Relaxed surfaces of RuC (F-43m)

Miller indices refer to the conventional cell with roughly a = 4.5 Å. A slab's termination, or an adsorbate's site, needn't be the most stable one. Unless it was free, the lattice is the bulk crystal's, which may come from another functional.

A (110) slab (20 C and 20 Ru atoms), relaxed in r2SCAN+rVV10:
40
Lattice="3.1977 0 0 0 9.0444 0 0 0 30.4085" pbc="T T F"
Ru 0 0.022 7.21
C 1.599 0.978 7.295
Ru 1.599 2.285 8.697
C 0 7.89 8.692
C 0 3.338 8.93
Ru 1.599 7.063 9.278
C 1.599 1.161 10.321
Ru 0 0.069 10.411
Ru 0 4.499 10.4
C 1.599 5.598 10.504
Ru 1.599 2.244 11.972
C 0 3.339 12.019
C 0 7.959 11.992
Ru 1.599 6.825 12.077
Ru 0 0.002 13.619
C 1.599 1.127 13.595
Ru 0 4.484 13.599
C 1.599 5.6 13.615
Ru 1.599 2.248 15.204
C 0 3.365 15.204
Ru 1.599 6.752 15.204
C 0 7.898 15.204
Ru 0 0.002 16.79
C 1.599 1.127 16.814
Ru 0 4.484 16.81
C 1.599 5.6 16.793
Ru 1.599 6.825 18.331
Ru 1.599 2.244 18.436
C 0 3.339 18.39
C 0 7.959 18.416
C 1.599 5.598 19.905
Ru 0 0.069 19.997
Ru 0 4.499 20.009
C 1.599 1.161 20.088
Ru 1.599 7.063 21.131
C 0 3.338 21.478
Ru 1.599 2.285 21.711
C 0 7.89 21.717
C 1.599 0.978 23.113
Ru 0 0.022 23.198

A (110) slab (9 C and 9 Ru atoms, net moment 0.8 μB), relaxed in r2SCAN+rVV10:
18
Lattice="3.1977 0 0 0 4.5222 0 0 0 27.2108" pbc="T T F"
Ru 0 0.019 7.274
C 1.599 1.007 7.333
Ru 1.599 2.251 8.772
C 0 3.398 8.804
Ru 0 0.019 10.401
C 1.599 1.147 10.414
Ru 1.599 2.283 12.002
C 0 3.419 12.005
Ru 0 0.018 13.605
C 1.599 1.158 13.605
Ru 1.599 2.283 15.209
C 0 3.419 15.206
Ru 0 0.019 16.81
C 1.599 1.147 16.797
Ru 1.599 2.251 18.439
C 0 3.398 18.407
Ru 0 0.019 19.936
C 1.599 1.007 19.878

A (110) slab with Ru2 beyond the crystal's formula (14 C and 16 Ru atoms), relaxed in r2SCAN+rVV10:
30
Lattice="5.5386 0 0 1.8462 5.2218 0 0 0 25.6119" pbc="T T F"
C 5.317 1.815 7.354
Ru 0.448 0.117 7.593
Ru 3.916 2.983 7.611
C 2.793 1.923 8.702
C 6.457 4.618 8.669
Ru 0.978 2.663 8.76
Ru 4.612 5.207 8.906
C 5.521 1.952 10.33
Ru 3.652 2.545 10.436
C 3.62 4.504 10.426
Ru 7.328 5.21 10.414
C 2.698 1.892 12.027
Ru 6.387 2.549 11.98
C 6.372 4.511 11.973
Ru 4.523 5.153 12.03
C 5.468 1.892 13.585
Ru 3.617 2.549 13.632
C 3.603 4.511 13.639
Ru 7.292 5.153 13.582
Ru 6.421 2.545 15.176
C 6.39 4.504 15.186
Ru 4.559 5.21 15.198
C 2.751 1.952 15.282
Ru 1.842 5.207 16.706
C 5.562 1.923 16.91
Ru 3.747 2.663 16.852
C 3.688 4.618 16.943
Ru 3.218 0.117 18.019
Ru 1.146 2.983 18.001
C 2.548 1.815 18.257
